Relaxed structures: Pnnm Zr2Se(010) on P63/mmc Zr2N2S(10-10)

1 cell of Zr2Se(010) on 1 of Zr2N2S(10-10), with [001] along [1-210]; the film is strained by +1.4% and −0.2% in the plane and −0.4% along its normal. The learned potential PET-MAD placed the film on the substrate, for up to three pairs of terminations. DFT then relaxed up to 6 Å on each side of the interface, with the rest of the substrate held and the rest of the film rigid, and the same atoms of each slab alone.

The interface (32 N, 16 S, 12 Se and 56 Zr atoms), relaxed in r2SCAN+rVV10:
116
Lattice="3.6117 0 0 0 12.8419 0 0 0 56" pbc="T T F"
S 3.605 9.639 7.583
N 1.802 0.611 8.611
N 1.799 5.816 8.611
Zr 1.798 7.857 8.78
Zr 1.8 11.411 8.783
Zr 3.608 1.126 9.615
Zr 3.605 5.301 9.614
N 3.604 7.425 9.793
N 3.606 11.843 9.795
S 1.804 3.212 10.451
S 1.802 9.633 10.852
N 3.611 0.869 11.762
N 0 5.555 11.76
Zr 3.61 7.748 11.857
Zr 3.61 11.521 11.859
Zr 1.805 1.321 12.806
Zr 1.805 5.104 12.803
N 1.804 7.272 12.859
N 1.804 11.992 12.859
S 0 3.211 13.876
S 0 9.631 13.876
N 1.806 0.871 14.919
N 1.806 5.55 14.919
Zr 1.806 7.737 14.919
Zr 1.806 11.526 14.919
Zr 0 1.316 15.961
Zr 0 5.105 15.961
N 0 7.292 15.961
N 0 11.971 15.961
S 1.806 3.211 17.004
S 1.806 9.631 17.004
N 0 0.871 18.047
N 0 5.55 18.047
Zr 0 7.737 18.047
Zr 0 11.526 18.047
Zr 1.806 1.316 19.089
Zr 1.806 5.105 19.089
N 1.806 7.292 19.089
N 1.806 11.971 19.089
S 0 3.211 20.132
S 0 9.631 20.132
N 1.806 0.871 21.174
N 1.806 5.55 21.174
Zr 1.806 7.737 21.174
Zr 1.806 11.526 21.174
Zr 0 1.316 22.217
Zr 0 5.105 22.217
N 0 7.292 22.217
N 0 11.971 22.217
S 1.806 3.211 23.26
S 1.806 9.631 23.26
N 0 0.871 24.302
N 0 5.55 24.302
Zr 0 7.737 24.302
Zr 0 11.526 24.302
Zr 1.806 1.316 25.345
Zr 1.806 5.105 25.345
N 1.806 7.292 25.345
N 1.806 11.971 25.345
S 0 3.211 26.388
S 0 9.631 26.388
N 1.763 0.881 27.425
N 1.865 5.542 27.445
Zr 1.855 7.72 27.437
Zr 1.767 11.522 27.396
Zr 3.554 1.311 28.449
N 3.569 11.96 28.421
Zr 0.086 5.111 28.495
N 0.055 7.286 28.51
S 1.815 9.628 29.492
S 1.824 3.224 29.591
N 3.473 0.787 30.517
Zr 3.447 11.475 30.458
N 0.266 5.577 30.618
Zr 0.253 7.778 30.597
Zr 1.626 1.132 31.518
Zr 2.086 5.271 31.642
N 1.618 11.823 31.624
N 2.115 7.422 31.686
S 2.605 2.998 33.025
Zr 0.994 11.121 33.473
Zr 2.359 8.192 33.703
Se 0.579 6.051 33.89
Zr 0.773 1.759 34.543
Se 2.649 12.503 35.059
Zr 2.458 4.445 35.161
Se 0.684 9.337 35.682
Zr 0.673 6.637 36.583
Se 0.691 3.721 37.042
Zr 2.523 1.664 37.078
Zr 0.766 11.812 37.062
Zr 2.517 8.922 37.823
Zr 2.505 5.041 38.654
Zr 0.715 2.118 39.49
Se 0.715 10.242 39.533
Zr 2.521 12.335 39.53
Zr 0.712 7.359 40.017
Se 0.712 4.601 40.655
Se 2.522 1.523 41.543
Zr 2.522 9.516 41.481
Zr 0.713 12.363 42.156
Zr 2.519 5.942 42.268
Zr 0.716 3.082 42.942
Se 0.714 7.946 42.876
Se 2.519 11.023 43.737
Zr 2.519 0.941 44.392
Se 2.522 3.83 44.851
Zr 0.716 5.909 44.925
Zr 2.52 8.557 44.951
Zr 0.711 11.454 45.781
Zr 0.715 2.465 46.453
Zr 2.517 5.365 47.314
Zr 0.705 8.035 47.348
Se 2.515 10.165 47.446
Zr 2.518 0.268 47.663
Se 2.518 2.881 48.477

The strained slab of Pnnm Zr2Se(010) alone (12 Se and 24 Zr atoms), relaxed in r2SCAN+rVV10:
36
Lattice="3.6117 0 0 0 12.8419 0 0 0 28" pbc="T T F"
Se 0.747 6.236 6.59
Zr 0.747 10.832 6.749
Zr 2.553 8.219 7.236
Zr 0.747 1.972 7.57
Se 2.553 12.637 7.828
Zr 2.553 4.581 7.912
Se 0.747 9.397 8.906
Zr 0.747 6.62 9.47
Se 0.747 3.759 9.835
Zr 2.553 1.716 9.957
Zr 0.748 11.904 9.975
Zr 2.553 8.911 10.878
Zr 2.552 5.034 11.544
Zr 0.748 2.128 12.415
Se 0.749 10.253 12.458
Zr 2.554 12.346 12.456
Zr 0.745 7.37 12.943
Se 0.746 4.612 13.58
Zr 2.555 9.526 14.406
Se 2.555 1.533 14.469
Zr 0.747 12.374 15.081
Zr 2.552 5.952 15.194
Se 0.747 7.957 15.802
Zr 0.749 3.093 15.867
Se 2.552 11.033 16.662
Zr 2.552 0.952 17.317
Se 2.555 3.841 17.776
Zr 0.749 5.92 17.85
Zr 2.554 8.567 17.877
Zr 0.745 11.464 18.706
Zr 0.748 2.475 19.378
Zr 2.55 5.376 20.239
Zr 0.739 8.046 20.273
Se 2.548 10.176 20.372
Zr 2.551 0.279 20.588
Se 2.552 2.892 21.402

The interface (32 N, 16 S, 12 Se and 56 Zr atoms), relaxed in r2SCAN+rVV10:
116
Lattice="3.6117 0 0 0 12.8419 0 0 0 56" pbc="T T F"
S 3.605 9.639 7.211
N 1.802 0.611 8.239
N 1.799 5.816 8.238
Zr 1.798 7.857 8.407
Zr 1.8 11.411 8.41
Zr 3.608 1.126 9.242
Zr 3.605 5.301 9.241
N 3.604 7.425 9.42
N 3.606 11.843 9.422
S 1.804 3.212 10.078
S 1.802 9.633 10.479
N 3.611 0.869 11.39
N 0 5.555 11.388
Zr 3.61 7.748 11.485
Zr 3.61 11.521 11.486
Zr 1.805 1.321 12.433
Zr 1.805 5.104 12.431
N 1.804 7.272 12.486
N 1.804 11.992 12.487
S 0 3.211 13.503
S 0 9.631 13.503
N 1.806 0.871 14.546
N 1.806 5.55 14.546
Zr 1.806 7.737 14.546
Zr 1.806 11.526 14.546
Zr 0 1.316 15.589
Zr 0 5.105 15.589
N 0 7.292 15.589
N 0 11.971 15.589
S 1.806 3.211 16.631
S 1.806 9.631 16.631
N 0 0.871 17.674
N 0 5.55 17.674
Zr 0 7.737 17.674
Zr 0 11.526 17.674
Zr 1.806 1.316 18.717
Zr 1.806 5.105 18.717
N 1.806 7.292 18.717
N 1.806 11.971 18.717
S 0 3.211 19.759
S 0 9.631 19.759
N 1.806 0.871 20.802
N 1.806 5.55 20.802
Zr 1.806 7.737 20.802
Zr 1.806 11.526 20.802
Zr 0 1.316 21.844
Zr 0 5.105 21.844
N 0 7.292 21.844
N 0 11.971 21.844
S 1.806 3.211 22.887
S 1.806 9.631 22.887
N 0 0.871 23.93
N 0 5.55 23.93
Zr 0 7.737 23.93
Zr 0 11.526 23.93
Zr 1.806 1.316 24.972
Zr 1.806 5.105 24.972
N 1.806 7.292 24.972
N 1.806 11.971 24.972
S 0 3.211 26.015
S 0 9.631 26.015
N 1.808 0.889 27.049
Zr 1.808 11.539 27.045
N 1.807 5.532 27.051
Zr 1.807 7.717 27.055
Zr 0.002 1.34 28.071
Zr 0.001 5.07 28.074
N 0.001 7.248 28.097
N 0.002 12.001 28.078
S 1.809 3.229 29.15
S 1.809 9.613 29.195
N 0.006 0.976 30.168
N 0.001 5.418 30.215
Zr 0.003 7.626 30.151
Zr 0.006 11.66 30.151
Zr 1.812 1.354 31.201
Zr 1.804 5.03 31.181
N 1.808 7.108 31.181
N 1.812 12.111 31.184
Se 0.009 9.841 32.25
S 0.024 3.055 32.79
Zr 1.816 8.111 33.031
Zr 1.817 11.634 33.247
Se 0.011 6.563 34.21
Zr 1.823 1.687 34.626
Zr 0.012 9.501 35.053
Se 0.014 12.442 35.176
Zr 0.017 4.162 35.309
Zr 1.818 7.044 36.23
Zr 1.82 11.152 36.864
Zr 0.014 1.141 37.583
Zr 1.82 3.691 37.699
Se 0.013 5.743 37.833
Zr 0.016 8.713 38.221
Se 0.015 11.472 38.861
Se 1.817 1.711 39.749
Zr 1.818 6.559 39.688
Zr 0.014 3.713 40.358
Zr 1.82 10.131 40.473
Zr 0.011 0.15 41.143
Se 0.014 8.126 41.083
Se 1.82 5.055 41.975
Zr 1.819 2.297 42.611
Zr 1.819 7.553 43.134
Zr 0.014 10.183 43.118
Se 1.818 12.277 43.093
Zr 0.013 4.603 43.956
Zr 0.012 0.765 44.759
Zr 1.818 10.684 45.492
Se 1.819 6 45.579
Zr 0.01 8.13 45.589
Zr 1.819 3.078 45.971
Se 1.819 0.229 46.853
Zr 0.015 5.092 47.393
Zr 0.012 1.9 48.001
Se 1.819 3.724 48.871

The strained slab of Pnnm Zr2Se(010) alone (12 Se and 24 Zr atoms), relaxed in r2SCAN+rVV10:
36
Lattice="3.6117 0 0 0 12.8419 0 0 0 30.24" pbc="T T F"
Se 0.022 10.203 6.683
Zr 1.827 8.341 7.496
Zr 1.827 11.607 8.136
Se 0.021 6.659 8.679
Zr 0.022 9.522 9.537
Zr 1.827 1.682 9.873
Se 0.022 12.412 10.004
Zr 0.021 4.273 10.063
Zr 1.827 7.183 10.78
Zr 1.828 11.065 11.584
Zr 0.02 1.147 12.381
Zr 1.826 3.8 12.421
Se 0.02 5.882 12.453
Zr 0.023 8.734 12.924
Se 0.023 11.492 13.565
Zr 1.825 6.579 14.391
Se 1.825 1.731 14.452
Zr 0.022 3.733 15.062
Zr 1.827 10.151 15.177
Zr 0.018 0.171 15.846
Se 0.021 8.147 15.787
Se 1.827 5.075 16.678
Zr 1.826 2.317 17.314
Zr 1.826 7.573 17.837
Zr 0.021 10.203 17.822
Se 1.825 12.297 17.796
Zr 0.021 4.623 18.66
Zr 0.019 0.785 19.463
Zr 1.825 10.704 20.196
Se 1.826 6.02 20.282
Zr 0.017 8.15 20.292
Zr 1.827 3.099 20.675
Se 1.827 0.249 21.556
Zr 0.022 5.112 22.097
Zr 0.02 1.92 22.704
Se 1.826 3.744 23.574

The interface (32 N, 16 S, 12 Se and 56 Zr atoms), relaxed in r2SCAN+rVV10:
116
Lattice="3.6117 0 0 0 12.8419 0 0 0 53.76" pbc="T T F"
S 3.605 9.639 6.566
N 1.802 0.611 7.594
N 1.799 5.816 7.594
Zr 1.798 7.857 7.763
Zr 1.8 11.411 7.766
Zr 3.608 1.126 8.598
Zr 3.605 5.301 8.597
N 3.604 7.425 8.776
N 3.606 11.843 8.778
S 1.804 3.212 9.434
S 1.802 9.633 9.835
N 3.611 0.869 10.745
N 0 5.555 10.743
Zr 3.61 7.748 10.841
Zr 3.61 11.521 10.842
Zr 1.805 1.321 11.789
Zr 1.805 5.104 11.787
N 1.804 7.272 11.842
N 1.804 11.992 11.842
S 0 3.211 12.859
S 0 9.631 12.859
N 1.806 0.871 13.902
N 1.806 5.55 13.902
Zr 1.806 7.737 13.902
Zr 1.806 11.526 13.902
Zr 0 1.316 14.944
Zr 0 5.105 14.944
N 0 7.292 14.944
N 0 11.971 14.944
S 1.806 3.211 15.987
S 1.806 9.631 15.987
N 0 0.871 17.03
N 0 5.55 17.03
Zr 0 7.737 17.03
Zr 0 11.526 17.03
Zr 1.806 1.316 18.072
Zr 1.806 5.105 18.072
N 1.806 7.292 18.072
N 1.806 11.971 18.072
S 0 3.211 19.115
S 0 9.631 19.115
N 1.806 0.871 20.158
N 1.806 5.55 20.158
Zr 1.806 7.737 20.158
Zr 1.806 11.526 20.158
Zr 0 1.316 21.2
Zr 0 5.105 21.2
N 0 7.292 21.2
N 0 11.971 21.2
S 1.806 3.211 22.243
S 1.806 9.631 22.243
N 0 0.871 23.285
N 0 5.55 23.285
Zr 0 7.737 23.285
Zr 0 11.526 23.285
Zr 1.806 1.316 24.328
Zr 1.806 5.105 24.328
N 1.806 7.292 24.328
N 1.806 11.971 24.328
S 0 3.211 25.371
S 0 9.631 25.371
N 1.807 0.826 26.39
N 1.807 5.581 26.397
Zr 1.807 7.737 26.444
Zr 1.807 11.503 26.421
Zr 0.002 1.295 27.375
Zr 0.002 5.131 27.407
N 0.001 7.332 27.519
N 0.001 11.919 27.493
S 1.809 3.19 28.363
S 1.808 9.634 28.827
N 0.005 0.892 29.428
N 0.005 5.488 29.461
Zr 0.004 11.64 29.615
Zr 0.004 7.544 29.687
Zr 1.81 1.42 30.416
Zr 1.811 4.95 30.491
N 1.81 7.056 30.824
N 1.81 12.184 30.776
S 0.006 3.144 31.293
Se 1.824 9.535 32.434
Zr 1.818 12.077 32.935
Zr 1.817 6.95 32.984
Zr 0.01 4.268 33.514
Se 1.818 1.958 33.634
Zr 0.016 9.753 34.449
Zr 0.013 0.649 35.183
Zr 0.014 6.234 35.882
Zr 1.819 3.588 36.034
Se 1.821 8.329 35.98
Zr 1.82 11.176 36.533
Se 1.82 1.103 37.176
Se 0.013 4.176 38.036
Zr 0.013 9.024 37.975
Zr 1.822 6.178 38.645
Zr 0.016 12.596 38.76
Zr 1.818 2.615 39.43
Se 1.821 10.591 39.37
Se 0.016 7.52 40.262
Zr 0.014 4.762 40.898
Se 0.013 1.885 41.385
Zr 0.014 10.001 41.428
Zr 1.821 12.631 41.382
Zr 1.823 7.025 42.279
Zr 1.818 3.25 42.953
Zr 0.015 0.227 43.87
Zr 1.823 10.408 43.851
Se 0.018 8.354 44.002
Zr 0.015 5.494 44.366
Se 0.013 2.729 44.915
Zr 1.823 7.538 45.915
Se 1.817 12.323 46.029
Zr 0.014 10.206 46.188
Zr 1.82 3.968 46.534
Zr 0.009 1.308 47.062
Se 0.015 5.92 47.254

The strained slab of Pnnm Zr2Se(010) alone (12 Se and 24 Zr atoms), relaxed in r2SCAN+rVV10:
36
Lattice="3.6117 0 0 0 12.8419 0 0 0 28" pbc="T T F"
Se 1.824 9.16 6.579
Zr 1.824 11.737 7.447
Se 1.826 1.826 7.565
Zr 0.02 3.992 7.696
Zr 1.826 6.648 7.734
Zr 0.019 9.492 8.603
Zr 0.021 0.623 9.284
Zr 1.825 3.486 10.115
Zr 0.02 6.124 10.133
Se 1.825 8.196 10.231
Zr 1.825 11.096 10.653
Se 1.827 1.016 11.319
Zr 0.019 8.937 12.129
Se 0.019 4.089 12.19
Zr 1.827 6.091 12.8
Zr 0.022 12.509 12.915
Se 1.827 10.505 13.525
Zr 1.824 2.529 13.584
Se 0.022 7.433 14.416
Zr 0.02 4.675 15.052
Se 0.019 1.798 15.54
Zr 1.827 12.544 15.536
Zr 0.02 9.914 15.583
Zr 1.829 6.938 16.434
Zr 1.824 3.163 17.107
Zr 0.021 0.14 18.025
Zr 1.828 10.322 18.006
Se 0.023 8.267 18.156
Zr 0.021 5.407 18.52
Se 0.019 2.643 19.069
Zr 1.828 7.452 20.069
Se 1.822 12.236 20.184
Zr 0.02 10.119 20.342
Zr 1.826 3.881 20.689
Zr 0.015 1.221 21.216
Se 0.02 5.833 21.408
